Relaxed crystal structures

AlSe (R3m), relaxed in r2SCAN+rVV10:
{"group": "R3m", "cell": {"a": 3.747, "c": 24.663}, "sites": [["Al", "3a", 0, 0, 0], ["Al", "3a", 0, 0, 0.1045], ["Se", "3a", 0, 0, 0.2869], ["Se", "3a", 0, 0, 0.4843]]}

BaSc2(SeO3)4 (P-1), relaxed in r2SCAN+rVV10:
{"group": "P-1", "cell": {"a": 5.362, "b": 6.955, "c": 7.919, "alpha": 84.77, "beta": 89.79, "gamma": 84.6}, "sites": [["Ba", "1a", 0, 0, 0], ["Sc", "1b", 0, 0, 0.5], ["Sc", "1e", 0.5, 0.5, 0], ["Se", "2i", 0.0019, 0.542, 0.7362], ["Se", "2i", 0.4755, 0.1982, 0.6872], ["O", "2i", 0.0283, 0.7039, 0.5672], ["O", "2i", 0.1554, 0.6406, 0.8938], ["O", "2i", 0.2463, 0.9407, 0.3007], ["O", "2i", 0.2741, 0.026, 0.6807], ["O", "2i", 0.3036, 0.4119, 0.2141], ["O", "2i", 0.4419, 0.2364, 0.8976]]}

Ca4Se3Cl2 (C2/m), relaxed in r2SCAN+rVV10:
{"group": "C2/m", "cell": {"a": 13.871, "b": 4.14, "c": 10.361, "beta": 123.34}, "sites": [["Ca", "4i", 0.2214, 0, 0.2991], ["Ca", "4i", 0.4021, 0, 0.1023], ["Se", "2a", 0, 0, 0], ["Se", "4i", 0.1865, 0, 0.7928], ["Cl", "4i", 0.3757, 0, 0.6192]]}

Ca4Se3Cl2 (R-3m), relaxed in r2SCAN+rVV10:
{"group": "R-3m", "cell": {"a": 4.166, "c": 47.063}, "sites": [["Se", "3a", 0, 0, 0], ["Ca", "6c", 0, 0, 0.297], ["Se", "6c", 0, 0, 0.4059], ["Ca", "6c", 0, 0, 0.1093], ["Cl", "6c", 0, 0, 0.1959]]}

CsSc(SeO4)2 (P-3), relaxed in r2SCAN+rVV10:
{"group": "P-3", "cell": {"a": 5.187, "c": 8.737}, "sites": [["Cs", "1a", 0, 0, 0], ["Sc", "1b", 0, 0, 0.5], ["Se", "2d", "1/3", "2/3", 0.2941], ["O", "2d", "1/3", "2/3", 0.1092], ["O", "6g", 0.057, 0.3481, 0.3578]]}
